Monoclinic Li2Sc2Se3Te from first principles

Li2Sc2Se3Te was modelled from Li2Ga2Se3Te (C2; itself a constructed crystal) by replacing Ga by Sc.

Our DFT code relaxed the cell in r2SCAN, with our DFT code's soft PAW datasets, plane waves to 500 eV, Gaussian smearing of 0.02 eV. That geometry also served for the hybrid HSE06 (VASP). A copy was also relaxed with PBEsol (our DFT code).

Computing times, on virtual CPUs of a shared AMD EPYC server
Method | k-points | One run
r2SCAN (our DFT code) | 5×5×5 | 84 s on 1 CPU
PBEsol (our DFT code) | 5×5×5 | 48 s on 1 CPU
SCAN (GPAW) | 5×5×5 | not given
DD-PBE0 (our DFT code) | 3×3×3 | 86 s on 1 CPU
HSE06 (VASP) | 3×3×3 | not given
HSE06+BSE (VASP) | 5×5×5 | not given
One run is the wall time to compute the 8-atom cell from scratch, at fixed geometry with those k-points, plus any analysis of its bands, orbitals and charges, which differs between methods. One run of DD-PBE0 (our DFT code) leaves out the run for its permittivity. The time of a method with +BSE in its name includes its semilocal bands and screening, but not the run whose gap it borrows.

Spin-orbit coupling is left out of the properties listed below, though the crystal holds Te.

data_Li2Sc2Se3Te
_symmetry_space_group_name_H-M 'C2'
_symmetry_Int_Tables_number 5
_cell_length_a 13.468
_cell_length_b 6.13
_cell_length_c 6.13
_cell_angle_alpha 90
_cell_angle_beta 116.98
_cell_angle_gamma 90
loop_
_atom_site_label
_atom_site_fract_x
_atom_site_fract_y
_atom_site_fract_z
Li1 0.3667 0.4975 0.1332
Sc1 0.1299 0.4683 0.3927
Se1 0 0.2347 0.5
Se2 0.2501 0.2306 0.2588
Te1 0 0.7352 0

Li has 3 Se at 2.59 to 2.62 and 1 Te at 2.79 Å; Sc has 3 Se at 2.57 and 1 Te at 2.78 Å.

Property | r2SCAN | HSE06 | PBEsol
Band gap (eV) | 2.30 | 2.85 | 1.95
Formation energy (eV/atom) | −1.535 | n/a | −1.275
Volume per atom (Å³) | 28.19 | n/a | 27.35
Mean static permittivity | 7.8 | n/a | 8.3
Bulk modulus (GPa) | n/a | n/a | 30
Harmonic-mean electron mass (m_e) | 1.158 | n/a | 1.119

In r2SCAN the gap is indirect; the valence edge is mainly Te p and Se p; the conduction edge is mainly Sc d. OFR2 in the program VASP has no result, as it failed a test of convergence. Excitons were added by the Bethe-Salpeter equation (HSE06+BSE, in VASP), on r2SCAN bands moved rigidly to the gap of HSE06. In tests, such excitons' binding energies lay 10 to 90% above those of published calculations. The ions are held still. In a polar crystal their screening weakens the real binding, at times severalfold if it is well under 1 eV. HSE06's gap is often 1 to 3 eV too narrow in a wide-gap crystal, and about 1 eV in a thin film, which puts the excitons too low by as much, and an index up to 15% too high. In HSE06+BSE, the lowest direct exciton's binding energy is 0.73 eV and the lowest bright exciton's energy is 2.43 eV. The binding energy counts from the smallest direct gap, and that exciton is bright.

At 0 K, r2SCAN finds no imaginary vibration at the zone centre.